Relaxed structures from a DFT study of cyclo[CH2CH2CH2CH2CH2CH2] adsorbed on Al-terminated γ-TiAl(110)

They can include metastable forms and reference structures, such as a clean host or a free molecule. Learned potentials proposed many of the starting structures, and made any amorphous part.

A slab (Al48C6H12Ti36), relaxed in rev-vdW-DF2 with the first 48 atoms held:
102
Lattice="12.1905 0 0 -4.0635 11.2331 0 0 0 27.5" pbc="T T F"
Al 0 1.404 6
Al 4.064 1.404 6
Al 8.127 1.404 6
Al 0 4.212 6
Al 4.064 4.212 6
Al 8.127 4.212 6
Al 0 7.021 6
Al 4.064 7.021 6
Al 8.127 7.021 6
Al 0 9.829 6
Al 4.064 9.829 6
Al 8.127 9.829 6
Ti 2.032 0 7.404
Ti 6.095 0 7.404
Ti 10.159 0 7.404
Ti 2.032 2.808 7.404
Ti 6.095 2.808 7.404
Ti 10.159 2.808 7.404
Ti -2.032 5.617 7.404
Ti 2.032 5.617 7.404
Ti 6.095 5.617 7.404
Ti -2.032 8.425 7.404
Ti 2.032 8.425 7.404
Ti 6.095 8.425 7.404
Al 0 1.404 8.808
Al 4.064 1.404 8.808
Al 8.127 1.404 8.808
Al 0 4.212 8.808
Al 4.064 4.212 8.808
Al 8.127 4.212 8.808
Al 0 7.021 8.808
Al 4.064 7.021 8.808
Al 8.127 7.021 8.808
Al 0 9.829 8.808
Al 4.064 9.829 8.808
Al 8.127 9.829 8.808
Ti 2.032 0 10.212
Ti 6.095 0 10.212
Ti 10.159 0 10.212
Ti 2.032 2.808 10.212
Ti 6.095 2.808 10.212
Ti 10.159 2.808 10.212
Ti -2.032 5.617 10.212
Ti 2.032 5.617 10.212
Ti 6.095 5.617 10.212
Ti -2.032 8.425 10.212
Ti 2.032 8.425 10.212
Ti 6.095 8.425 10.212
Al 0 1.404 11.637
Al 4.062 1.404 11.636
Al 8.128 1.404 11.632
Al 0 4.213 11.637
Al 4.063 4.212 11.637
Al 8.127 4.213 11.636
Al 0 7.021 11.637
Al 4.063 7.02 11.637
Al 8.127 7.021 11.637
Al 0 9.829 11.637
Al 4.064 9.829 11.636
Al 8.127 9.829 11.637
Ti 6.098 0.001 13.045
Ti 10.158 0 13.048
Ti 6.097 2.807 13.045
Ti 10.158 2.809 13.047
Ti 6.094 8.424 13.049
Ti 2.03 0 13.051
Ti 2.03 2.808 13.05
Ti -2.031 5.618 13.05
Ti 2.032 5.616 13.05
Ti 6.094 5.616 13.05
Ti -2.032 8.426 13.051
Ti 2.033 8.425 13.05
Al -0.004 1.404 14.372
Al 4.064 1.403 14.367
Al 8.13 1.405 14.364
Al -0.001 4.213 14.371
Al 4.064 4.21 14.37
Al 8.127 4.213 14.369
Al 0.001 7.022 14.372
Al 4.063 7.02 14.373
Al 8.126 7.021 14.371
Al 0.002 9.831 14.371
Al 4.064 9.83 14.37
Al 8.125 9.829 14.371
H 6.23 0.07 16.807
H 6.032 2.691 16.799
H 8.397 1.557 17.004
H 4.3 1.244 17.83
C 6.16 0.118 17.911
C 5.967 2.64 17.903
C 8.238 1.547 18.105
H 5.35 3.498 18.218
H 7.858 3.688 18.15
H 1.618 10.411 18.233
H 4.126 10.607 18.16
C 5.296 1.321 18.3
C 7.572 0.225 18.495
C 7.378 2.753 18.488
H 9.243 1.625 18.552
H 5.125 1.312 19.393
H 7.519 0.159 19.597
H 7.314 2.814 19.59

A slab (Al48C6H12Ti36), relaxed in rev-vdW-DF2 with the first 48 atoms held:
102
Lattice="12.1905 0 0 -4.0635 11.2331 0 0 0 27.5" pbc="T T F"
Al 0 1.404 6
Al 4.064 1.404 6
Al 8.127 1.404 6
Al 0 4.212 6
Al 4.064 4.212 6
Al 8.127 4.212 6
Al 0 7.021 6
Al 4.064 7.021 6
Al 8.127 7.021 6
Al 0 9.829 6
Al 4.064 9.829 6
Al 8.127 9.829 6
Ti 2.032 0 7.404
Ti 6.095 0 7.404
Ti 10.159 0 7.404
Ti 2.032 2.808 7.404
Ti 6.095 2.808 7.404
Ti 10.159 2.808 7.404
Ti -2.032 5.617 7.404
Ti 2.032 5.617 7.404
Ti 6.095 5.617 7.404
Ti -2.032 8.425 7.404
Ti 2.032 8.425 7.404
Ti 6.095 8.425 7.404
Al 0 1.404 8.808
Al 4.064 1.404 8.808
Al 8.127 1.404 8.808
Al 0 4.212 8.808
Al 4.064 4.212 8.808
Al 8.127 4.212 8.808
Al 0 7.021 8.808
Al 4.064 7.021 8.808
Al 8.127 7.021 8.808
Al 0 9.829 8.808
Al 4.064 9.829 8.808
Al 8.127 9.829 8.808
Ti 2.032 0 10.212
Ti 6.095 0 10.212
Ti 10.159 0 10.212
Ti 2.032 2.808 10.212
Ti 6.095 2.808 10.212
Ti 10.159 2.808 10.212
Ti -2.032 5.617 10.212
Ti 2.032 5.617 10.212
Ti 6.095 5.617 10.212
Ti -2.032 8.425 10.212
Ti 2.032 8.425 10.212
Ti 6.095 8.425 10.212
Al -0.001 1.404 11.636
Al 4.065 1.404 11.631
Al 8.127 1.404 11.637
Al -0.001 4.213 11.636
Al 4.064 4.214 11.636
Al 8.127 4.213 11.637
Al 0 7.02 11.637
Al 4.063 7.021 11.637
Al 8.127 7.021 11.637
Al 0.001 9.829 11.636
Al 4.063 9.829 11.637
Al 8.127 9.829 11.637
Ti 2.034 0.002 13.045
Ti 6.094 0 13.047
Ti 2.034 2.808 13.044
Ti 6.095 2.809 13.047
Ti 10.157 2.808 13.05
Ti 2.031 5.616 13.049
Ti 6.096 5.618 13.05
Ti 2.031 8.424 13.049
Ti 10.157 0 13.05
Ti -2.032 5.616 13.05
Ti -2.031 8.426 13.05
Ti 6.095 8.426 13.051
Al 0 1.405 14.366
Al 4.066 1.405 14.362
Al 8.123 1.405 14.372
Al 0.001 4.211 14.37
Al 4.064 4.213 14.368
Al 8.126 4.213 14.371
Al 0 7.02 14.372
Al 4.062 7.021 14.371
Al 8.128 7.022 14.372
Al 0.001 9.831 14.37
Al 4.061 9.829 14.371
Al 8.129 9.832 14.37
H 2.083 0.154 16.781
H 2.062 2.781 16.757
H 4.345 1.488 16.977
H 0.233 1.463 17.789
C 2.011 0.213 17.884
C 1.992 2.741 17.861
C 4.182 1.496 18.077
H 3.95 3.658 18.104
H -0.079 10.566 18.143
H 1.434 3.642 18.169
H -2.595 10.543 18.209
C 1.231 1.475 18.263
C 3.406 2.762 18.448
C 3.426 0.226 18.472
H 5.188 1.509 18.526
H 1.056 1.484 19.355
H 3.344 2.836 19.55
H 3.365 0.17 19.574

A slab (Al48C6H12Ti36), relaxed in rev-vdW-DF2 with the first 48 atoms held:
102
Lattice="12.1905 0 0 -4.0635 11.2331 0 0 0 27.5" pbc="T T F"
Al 0 1.404 6
Al 4.064 1.404 6
Al 8.127 1.404 6
Al 0 4.212 6
Al 4.064 4.212 6
Al 8.127 4.212 6
Al 0 7.021 6
Al 4.064 7.021 6
Al 8.127 7.021 6
Al 0 9.829 6
Al 4.064 9.829 6
Al 8.127 9.829 6
Ti 2.032 0 7.404
Ti 6.095 0 7.404
Ti 10.159 0 7.404
Ti 2.032 2.808 7.404
Ti 6.095 2.808 7.404
Ti 10.159 2.808 7.404
Ti -2.032 5.617 7.404
Ti 2.032 5.617 7.404
Ti 6.095 5.617 7.404
Ti -2.032 8.425 7.404
Ti 2.032 8.425 7.404
Ti 6.095 8.425 7.404
Al 0 1.404 8.808
Al 4.064 1.404 8.808
Al 8.127 1.404 8.808
Al 0 4.212 8.808
Al 4.064 4.212 8.808
Al 8.127 4.212 8.808
Al 0 7.021 8.808
Al 4.064 7.021 8.808
Al 8.127 7.021 8.808
Al 0 9.829 8.808
Al 4.064 9.829 8.808
Al 8.127 9.829 8.808
Ti 2.032 0 10.212
Ti 6.095 0 10.212
Ti 10.159 0 10.212
Ti 2.032 2.808 10.212
Ti 6.095 2.808 10.212
Ti 10.159 2.808 10.212
Ti -2.032 5.617 10.212
Ti 2.032 5.617 10.212
Ti 6.095 5.617 10.212
Ti -2.032 8.425 10.212
Ti 2.032 8.425 10.212
Ti 6.095 8.425 10.212
Al 0 1.405 11.637
Al 4.062 1.404 11.636
Al 8.127 1.405 11.636
Al 0 4.213 11.637
Al 4.063 4.212 11.637
Al 8.127 4.213 11.637
Al 0 7.021 11.637
Al 4.064 7.021 11.637
Al 8.127 7.02 11.637
Al -0.002 9.829 11.635
Al 4.065 9.829 11.632
Al 8.127 9.829 11.637
Ti 2.03 0 13.05
Ti 6.097 -0.001 13.044
Ti 10.159 0.001 13.047
Ti 6.094 2.808 13.05
Ti 6.094 5.616 13.05
Ti -2.034 8.425 13.05
Ti 2.034 8.427 13.045
Ti 6.095 8.426 13.048
Ti 2.032 2.808 13.05
Ti 10.159 2.81 13.05
Ti -2.032 5.617 13.051
Ti 2.033 5.618 13.05
Al -0.001 1.405 14.371
Al 4.064 1.403 14.369
Al 8.127 1.404 14.369
Al 0.001 4.214 14.372
Al 4.063 4.212 14.373
Al 8.125 4.212 14.371
Al 0.002 7.023 14.37
Al 4.064 7.023 14.371
Al 8.125 7.021 14.371
Al -0.002 9.829 14.365
Al 4.066 9.831 14.364
Al 8.124 9.829 14.372
H 1.918 11.161 16.743
H 2.099 8.537 16.797
H 4.265 10.011 17.029
H 0.147 9.739 17.743
C 1.821 11.126 17.845
C 1.997 8.603 17.898
H 5.264 0.76 18.131
H 7.775 0.932 18.125
C 4.078 10.021 18.125
H 1.502 7.671 18.22
H 4.013 7.85 18.217
C 1.13 9.818 18.243
C 7.28 0.006 18.466
C 3.392 8.711 18.519
H 5.071 10.101 18.598
H 0.925 9.826 19.329
H 7.188 0.087 19.565
H 3.308 8.665 19.621

A slab (Al48C6H12Ti36), relaxed in rev-vdW-DF2 with the first 48 atoms held:
102
Lattice="12.1905 0 0 -4.0635 11.2331 0 0 0 27.5" pbc="T T F"
Al 0 1.404 6
Al 4.064 1.404 6
Al 8.127 1.404 6
Al 0 4.212 6
Al 4.064 4.212 6
Al 8.127 4.212 6
Al 0 7.021 6
Al 4.064 7.021 6
Al 8.127 7.021 6
Al 0 9.829 6
Al 4.064 9.829 6
Al 8.127 9.829 6
Ti 2.032 0 7.404
Ti 6.095 0 7.404
Ti 10.159 0 7.404
Ti 2.032 2.808 7.404
Ti 6.095 2.808 7.404
Ti 10.159 2.808 7.404
Ti -2.032 5.617 7.404
Ti 2.032 5.617 7.404
Ti 6.095 5.617 7.404
Ti -2.032 8.425 7.404
Ti 2.032 8.425 7.404
Ti 6.095 8.425 7.404
Al 0 1.404 8.808
Al 4.064 1.404 8.808
Al 8.127 1.404 8.808
Al 0 4.212 8.808
Al 4.064 4.212 8.808
Al 8.127 4.212 8.808
Al 0 7.021 8.808
Al 4.064 7.021 8.808
Al 8.127 7.021 8.808
Al 0 9.829 8.808
Al 4.064 9.829 8.808
Al 8.127 9.829 8.808
Ti 2.032 0 10.212
Ti 6.095 0 10.212
Ti 10.159 0 10.212
Ti 2.032 2.808 10.212
Ti 6.095 2.808 10.212
Ti 10.159 2.808 10.212
Ti -2.032 5.617 10.212
Ti 2.032 5.617 10.212
Ti 6.095 5.617 10.212
Ti -2.032 8.425 10.212
Ti 2.032 8.425 10.212
Ti 6.095 8.425 10.212
Al 0 1.404 11.637
Al 4.063 1.404 11.637
Al 8.127 1.404 11.636
Al 0 4.213 11.637
Al 4.062 4.212 11.636
Al 8.129 4.213 11.632
Al 0 7.021 11.637
Al 4.063 7.021 11.637
Al 8.128 7.022 11.636
Al 0 9.83 11.637
Al 4.063 9.829 11.637
Al 8.127 9.829 11.637
Ti 10.158 0 13.049
Ti 6.098 2.81 13.045
Ti 10.158 2.809 13.047
Ti -2.032 5.618 13.047
Ti 6.098 5.616 13.044
Ti -2.031 8.427 13.05
Ti 6.095 8.424 13.05
Ti 2.032 0.001 13.051
Ti 6.096 0.001 13.05
Ti 2.03 2.809 13.05
Ti 2.03 5.616 13.05
Ti 2.032 8.425 13.051
Al -0.002 1.405 14.371
Al 4.066 1.407 14.37
Al 8.128 1.405 14.37
Al -0.004 4.213 14.372
Al 4.064 4.213 14.366
Al 8.13 4.213 14.362
Al -0.001 7.021 14.371
Al 4.065 7.019 14.37
Al 8.128 7.021 14.368
Al 0.001 9.831 14.372
Al 4.064 9.829 14.373
Al 8.126 9.829 14.371
H 6.191 2.942 16.784
H 6.116 5.569 16.765
H 8.424 4.321 16.993
H 4.309 4.209 17.785
C 6.113 2.997 17.887
C 6.041 5.524 17.869
C 8.255 4.324 18.093
H 7.978 6.481 18.125
H 5.587 2.081 18.207
H 8.102 2.156 18.157
H 5.463 6.412 18.177
C 5.304 4.241 18.265
C 7.524 3.038 18.483
H 9.259 4.356 18.547
C 7.451 5.572 18.464
H 5.123 4.244 19.356
H 7.458 2.981 19.585
H 7.383 5.643 19.565

A slab (Al48C6H12Ti36), relaxed in rev-vdW-DF2 with the first 48 atoms held:
102
Lattice="12.1905 0 0 -4.0635 11.2331 0 0 0 27.5" pbc="T T F"
Al 0 1.404 6
Al 4.064 1.404 6
Al 8.127 1.404 6
Al 0 4.212 6
Al 4.064 4.212 6
Al 8.127 4.212 6
Al 0 7.021 6
Al 4.064 7.021 6
Al 8.127 7.021 6
Al 0 9.829 6
Al 4.064 9.829 6
Al 8.127 9.829 6
Ti 2.032 0 7.404
Ti 6.095 0 7.404
Ti 10.159 0 7.404
Ti 2.032 2.808 7.404
Ti 6.095 2.808 7.404
Ti 10.159 2.808 7.404
Ti -2.032 5.617 7.404
Ti 2.032 5.617 7.404
Ti 6.095 5.617 7.404
Ti -2.032 8.425 7.404
Ti 2.032 8.425 7.404
Ti 6.095 8.425 7.404
Al 0 1.404 8.808
Al 4.064 1.404 8.808
Al 8.127 1.404 8.808
Al 0 4.212 8.808
Al 4.064 4.212 8.808
Al 8.127 4.212 8.808
Al 0 7.021 8.808
Al 4.064 7.021 8.808
Al 8.127 7.021 8.808
Al 0 9.829 8.808
Al 4.064 9.829 8.808
Al 8.127 9.829 8.808
Ti 2.032 0 10.212
Ti 6.095 0 10.212
Ti 10.159 0 10.212
Ti 2.032 2.808 10.212
Ti 6.095 2.808 10.212
Ti 10.159 2.808 10.212
Ti -2.032 5.617 10.212
Ti 2.032 5.617 10.212
Ti 6.095 5.617 10.212
Ti -2.032 8.425 10.212
Ti 2.032 8.425 10.212
Ti 6.095 8.425 10.212
Al 0 1.404 11.637
Al 4.063 1.405 11.637
Al 8.127 1.404 11.637
Al 0 4.213 11.636
Al 4.062 4.213 11.635
Al 8.129 4.213 11.632
Al 0 7.022 11.636
Al 4.062 7.021 11.636
Al 8.128 7.023 11.635
Al 0 9.83 11.637
Al 4.063 9.829 11.637
Al 8.127 9.83 11.637
Ti 10.157 0.001 13.05
Ti 6.097 2.811 13.045
Ti 10.158 2.809 13.047
Ti -2.032 5.618 13.046
Ti 2.029 5.617 13.049
Ti 6.097 5.617 13.042
Ti -2.031 8.428 13.049
Ti 2.031 8.426 13.05
Ti 6.094 8.426 13.048
Ti 2.032 0.002 13.051
Ti 6.096 0.002 13.051
Ti 2.03 2.809 13.05
Al -0.002 1.405 14.371
Al 4.065 1.408 14.37
Al 8.127 1.407 14.372
Al -0.003 4.214 14.371
Al 4.062 4.215 14.363
Al 8.129 4.215 14.362
Al -0.001 7.022 14.371
Al 4.064 7.02 14.367
Al 8.128 7.023 14.364
Al 0.001 9.831 14.372
Al 4.064 9.829 14.372
Al 8.125 9.83 14.371
H 6.125 5.806 16.692
H 6.013 3.182 16.786
H 8.329 4.399 17.004
H 4.206 4.614 17.707
C 6.027 5.8 17.794
C 5.913 3.276 17.885
C 8.142 4.449 18.099
H 8.024 6.62 18.059
H 5.51 6.737 18.064
H 7.828 2.302 18.229
H 5.314 2.412 18.218
C 5.19 4.587 18.209
C 7.426 5.764 18.416
C 7.309 3.233 18.513
H 9.137 4.422 18.573
H 4.986 4.634 19.295
H 7.344 5.875 19.513
H 7.216 3.218 19.615
